Relaxed surfaces of ZrSc2Ge3 (Pnma)

Miller indices refer to the conventional cell with roughly a = 7.2 Å, b = 11.6 Å, c = 5.5 Å. A slab's termination, or an adsorbate's site, needn't be the most stable one. Unless it was free, the lattice is the bulk crystal's, which may come from another functional.

A (010) slab (12 Ge, 8 Sc and 4 Zr atoms), relaxed in r2SCAN:
24
Lattice="5.4234 0 0 0 7.3386 0 0 0 24.5397" pbc="T T F"
Ge 0.551 3.422 7.387
Ge 2.161 7.091 7.387
Sc 3.276 2.373 7.598
Sc 4.859 6.042 7.598
Ge 3.544 0.335 9.39
Zr 0.711 1.356 9.367
Ge 4.592 4.004 9.39
Zr 2.001 5.026 9.367
Sc 3.398 2.355 11.325
Ge 0.841 3.343 11.324
Sc 4.737 6.024 11.325
Ge 1.871 7.012 11.324
Ge 3.553 0.326 13.216
Sc 0.686 1.314 13.215
Ge 4.582 3.996 13.216
Sc 2.026 4.984 13.215
Ge 0.832 3.334 15.15
Ge 1.88 7.003 15.15
Zr 3.423 2.313 15.173
Zr 4.712 5.982 15.173
Sc 0.564 1.297 16.942
Sc 2.147 4.966 16.942
Ge 3.263 0.248 17.153
Ge 4.873 3.917 17.153

A (230) slab (48 Ge, 32 Sc and 16 Zr atoms), relaxed in r2SCAN:
96
Lattice="5.4234 0 0 0 31.7082 0 0 0 23.779" pbc="T T F"
Ge 4.68 3.537 7.395
Ge 3.471 8.781 7.373
Ge 4.671 14.126 7.414
Ge 3.455 19.391 7.395
Ge 4.664 24.635 7.373
Ge 3.464 29.981 7.414
Sc 3.414 0.98 7.778
Sc 3.408 11.546 7.779
Sc 4.721 16.834 7.778
Sc 4.727 27.4 7.779
Zr 4.707 6.237 7.854
Zr 3.428 22.092 7.854
Ge 1.941 6.918 8.016
Ge 0.741 12.199 8.014
Ge 0.771 22.772 8.016
Ge 1.97 28.053 8.014
Ge 0.778 1.609 8.064
Ge 1.934 17.463 8.064
Sc 0.632 9.366 8.242
Sc 2.08 25.22 8.242
Sc 2.047 4.105 8.256
Zr 2.06 14.673 8.315
Sc 0.664 19.959 8.256
Zr 0.651 30.527 8.315
Ge 4.68 0.735 10.186
Sc 4.719 3.511 10.25
Ge 3.515 6.009 10.242
Zr 3.415 8.783 10.23
Ge 4.627 11.301 10.183
Sc 4.707 14.075 10.235
Ge 3.455 16.589 10.186
Sc 3.416 19.365 10.25
Ge 4.62 21.863 10.242
Zr 4.72 24.637 10.23
Ge 3.508 27.155 10.183
Sc 3.428 29.929 10.235
Zr 2.045 1.423 10.834
Sc 0.697 6.702 10.8
Sc 2.018 11.982 10.809
Zr 0.667 17.277 10.834
Sc 2.014 22.556 10.8
Sc 0.693 27.836 10.809
Ge 1.856 4.179 11
Ge 0.834 9.469 10.979
Ge 1.849 14.743 11.014
Ge 0.856 20.033 11
Ge 1.877 25.323 10.979
Ge 0.862 30.597 11.014
Ge 3.546 3.269 12.8
Ge 4.567 8.56 12.779
Ge 3.574 13.849 12.765
Ge 4.589 19.123 12.8
Ge 3.568 24.414 12.779
Ge 4.561 29.704 12.765
Zr 4.756 11.315 12.945
Zr 3.379 27.169 12.945
Sc 4.73 0.756 12.97
Sc 3.409 6.036 12.979
Sc 3.405 16.61 12.97
Sc 4.726 21.89 12.979
Zr 0.704 3.956 13.549
Ge 0.803 6.729 13.537
Sc 2.007 9.227 13.529
Sc 0.717 14.518 13.544
Zr 2.008 19.81 13.549
Ge 1.908 22.583 13.537
Sc 0.705 25.081 13.529
Sc 1.995 30.372 13.544
Ge 1.916 1.438 13.596
Ge 1.968 12.003 13.593
Ge 0.796 17.292 13.596
Ge 0.744 27.857 13.593
Sc 3.343 3.373 15.537
Sc 4.759 8.633 15.523
Zr 3.363 13.92 15.464
Sc 4.792 19.227 15.537
Sc 3.376 24.488 15.523
Zr 4.772 29.774 15.464
Ge 3.49 11.129 15.715
Ge 4.645 26.983 15.715
Ge 3.453 0.54 15.765
Ge 4.653 5.82 15.763
Ge 4.682 16.394 15.765
Ge 3.482 21.674 15.763
Zr 1.996 6.501 15.925
Zr 0.716 22.355 15.925
Sc 0.697 1.193 16
Sc 0.703 11.759 16.002
Sc 2.015 17.047 16
Sc 2.009 27.613 16.002
Ge 0.759 3.958 16.406
Ge 1.968 9.202 16.384
Ge 0.752 14.466 16.365
Ge 1.952 19.812 16.406
Ge 0.744 25.056 16.384
Ge 1.959 30.32 16.365

A (120) slab (36 Ge, 24 Sc and 12 Zr atoms), relaxed in r2SCAN:
72
Lattice="5.4234 0 0 0 18.5903 0 0 0 28.6006" pbc="T T F"
Ge 3.406 17.153 7.681
Sc 3.211 1.225 7.767
Ge 0.502 2.051 7.987
Ge 4.654 11.9 8.372
Sc 4.692 14.669 8.363
Zr 0.6 17.842 8.536
Ge 1.926 15.347 8.568
Ge 3.449 6.716 9.091
Zr 3.413 9.454 9.169
Sc 2.069 12.59 9.154
Ge 0.761 10.15 9.285
Sc 4.721 4.176 9.639
Sc 0.657 7.407 9.88
Ge 4.61 1.432 10.041
Ge 1.937 4.951 10.109
Sc 3.393 17.522 10.516
Zr 1.981 2.206 10.582
Ge 3.503 14.776 10.785
Zr 4.711 12.297 11.213
Ge 0.849 18.294 11.176
Sc 0.674 15.555 11.353
Ge 4.61 9.558 11.563
Ge 1.875 13.081 11.839
Sc 3.411 7.09 11.95
Sc 2.019 10.33 12.055
Ge 3.507 4.325 12.182
Ge 0.849 7.851 12.575
Sc 4.73 1.872 12.758
Zr 0.688 5.099 12.793
Ge 4.58 17.674 13.04
Ge 1.891 2.61 13.318
Zr 3.365 15.193 13.497
Sc 2.026 18.441 13.672
Ge 3.545 12.425 13.778
Ge 0.796 15.984 14.121
Sc 4.739 9.962 14.243
Sc 0.684 13.214 14.358
Ge 4.627 7.191 14.479
Ge 1.878 10.751 14.822
Sc 3.398 4.735 14.928
Zr 2.058 7.983 15.103
Ge 3.532 1.976 15.283
Ge 0.843 5.501 15.561
Sc 0.694 2.713 15.843
Zr 4.735 18.077 15.807
Ge 4.574 15.325 16.026
Ge 1.917 0.26 16.419
Sc 3.405 12.846 16.546
Sc 2.012 16.086 16.65
Ge 3.549 10.094 16.761
Ge 0.814 13.617 17.038
Sc 4.749 7.62 17.248
Ge 4.575 4.882 17.424
Zr 0.712 10.878 17.388
Ge 1.921 8.4 17.816
Zr 3.442 2.379 18.018
Sc 2.03 5.654 18.085
Ge 3.486 18.224 18.491
Ge 0.813 3.153 18.559
Sc 4.767 15.768 18.72
Sc 0.702 0.409 18.961
Ge 4.662 13.026 19.316
Sc 3.354 10.586 19.446
Zr 2.01 13.722 19.431
Ge 1.975 16.46 19.51
Ge 3.497 7.829 20.032
Zr 4.823 5.333 20.065
Sc 0.732 8.506 20.238
Ge 0.77 11.275 20.229
Ge 4.922 2.534 20.614
Sc 2.212 3.36 20.834
Ge 2.017 6.023 20.92

A (001) slab (24 Ge, 16 Sc and 8 Zr atoms), relaxed in r2SCAN:
48
Lattice="7.3386 0 0 0 11.4096 0 0 0 24.4993" pbc="T T F"
Sc 2.19 0.945 7.65
Sc 2.19 4.759 7.65
Ge 0.358 2.852 7.656
Ge 0.346 6.68 7.663
Zr 2.196 8.557 7.68
Ge 0.346 10.434 7.663
Ge 4.034 6.644 8.565
Ge 4.034 10.47 8.565
Ge 4.002 2.852 8.674
Sc 6.108 0.966 8.767
Sc 6.108 4.739 8.767
Zr 6.098 8.557 8.83
Ge 3.361 0.943 10.338
Zr 1.356 2.852 10.273
Ge 3.361 4.762 10.338
Sc 1.341 6.662 10.264
Ge 3.356 8.557 10.311
Sc 1.341 10.452 10.264
Ge 7 0.942 11.408
Ge 7 4.763 11.408
Ge 7.017 8.557 11.428
Sc 4.981 6.672 11.534
Sc 4.981 10.442 11.534
Zr 4.985 2.852 11.576
Zr 2.354 8.557 12.923
Sc 2.357 0.967 12.966
Sc 2.357 4.738 12.966
Ge 0.321 2.852 13.071
Ge 0.339 6.647 13.092
Ge 0.339 10.468 13.092
Sc 5.998 0.958 14.236
Ge 3.983 2.852 14.188
Sc 5.998 4.747 14.236
Ge 3.978 6.648 14.161
Zr 5.983 8.557 14.226
Ge 3.978 10.467 14.161
Zr 1.241 2.852 15.67
Sc 1.231 6.671 15.732
Sc 1.231 10.443 15.732
Ge 3.337 8.557 15.826
Ge 3.305 0.94 15.934
Ge 3.305 4.765 15.934
Ge 6.992 0.975 16.836
Zr 5.143 2.852 16.819
Ge 6.992 4.729 16.836
Sc 5.149 6.65 16.85
Ge 6.981 8.557 16.843
Sc 5.149 10.464 16.85

A (130) slab (48 Ge, 32 Sc and 16 Zr atoms), relaxed in r2SCAN:
96
Lattice="5.4234 0 0 0 24.7967 0 0 0 31.3772" pbc="T T F"
Sc 4.918 4.96 7.864
Ge 2.203 5.819 7.941
Ge 4.723 2.326 8.22
Zr 2.102 3.147 8.951
Sc 3.435 0.002 9.321
Sc 3.293 8.095 9.3
Ge 0.778 0.701 9.408
Ge 0.564 9.106 9.581
Ge 3.479 22.076 9.796
Ge 3.522 5.514 10.079
Zr 0.725 6.415 10.482
Sc 0.638 22.886 10.456
Sc 4.861 11.353 10.9
Sc 4.737 3.161 10.959
Zr 4.72 19.802 11.002
Ge 1.951 20.51 10.998
Ge 2.177 12.341 11.163
Ge 4.677 17.091 11.385
Ge 1.848 4.047 11.479
Ge 4.608 8.744 11.641
Ge 4.632 0.517 11.687
Sc 2.047 17.907 12.049
Sc 2.037 1.384 12.118
Zr 2.011 9.647 12.077
Sc 3.399 14.692 12.396
Zr 3.418 22.956 12.53
Sc 3.398 6.442 12.678
Ge 0.758 15.524 12.706
Ge 0.835 23.836 13.017
Ge 0.842 7.289 13.103
Ge 3.547 12.028 13.221
Ge 3.516 20.32 13.337
Ge 3.553 3.764 13.417
Zr 0.726 12.888 13.635
Sc 0.686 21.166 13.693
Sc 0.688 4.641 13.908
Sc 4.718 17.958 14.135
Zr 4.772 1.411 14.287
Sc 4.745 9.684 14.263
Ge 1.854 18.821 14.624
Ge 1.887 10.534 14.694
Ge 1.918 2.302 14.771
Ge 4.624 15.275 14.848
Ge 4.591 23.533 15.032
Ge 4.607 7.027 15.115
Zr 2.023 16.147 15.303
Sc 2.017 7.872 15.54
Sc 2.033 24.414 15.47
Sc 3.406 12.941 15.838
Sc 3.391 21.195 15.907
Zr 3.4 4.666 16.074
Ge 0.817 13.785 16.262
Ge 0.832 22.076 16.345
Ge 0.799 5.537 16.529
Ge 3.506 18.51 16.607
Ge 3.537 10.279 16.683
Ge 3.569 1.992 16.753
Sc 0.678 11.129 17.114
Zr 0.651 19.402 17.09
Sc 0.706 2.855 17.242
Sc 4.736 16.172 17.47
Zr 4.697 7.925 17.742
Sc 4.737 24.443 17.684
Ge 1.908 0.492 18.04
Ge 1.87 17.049 17.96
Ge 1.876 8.785 18.157
Ge 4.581 13.524 18.274
Ge 4.588 21.773 18.36
Ge 4.665 5.289 18.671
Sc 2.025 14.37 18.7
Zr 2.005 22.653 18.847
Sc 2.024 6.121 18.981
Sc 3.376 2.906 19.329
Zr 3.412 11.166 19.3
Sc 3.386 19.429 19.259
Ge 0.815 12.069 19.736
Ge 0.791 20.295 19.69
Ge 3.575 16.766 19.898
Ge 0.747 3.722 19.992
Ge 3.247 8.472 20.214
Ge 3.473 0.302 20.379
Zr 0.703 1.011 20.375
Sc 0.687 17.652 20.418
Sc 0.563 9.46 20.477
Zr 4.698 14.398 20.895
Sc 4.785 22.724 20.921
Ge 1.901 15.299 21.298
Ge 1.945 23.533 21.581
Ge 4.859 11.706 21.796
Ge 4.645 20.112 21.97
Sc 2.131 12.718 22.078
Sc 1.988 20.811 22.057
Zr 3.321 17.666 22.426
Ge 0.7 18.486 23.157
Ge 3.22 14.994 23.436
Sc 0.506 15.853 23.513
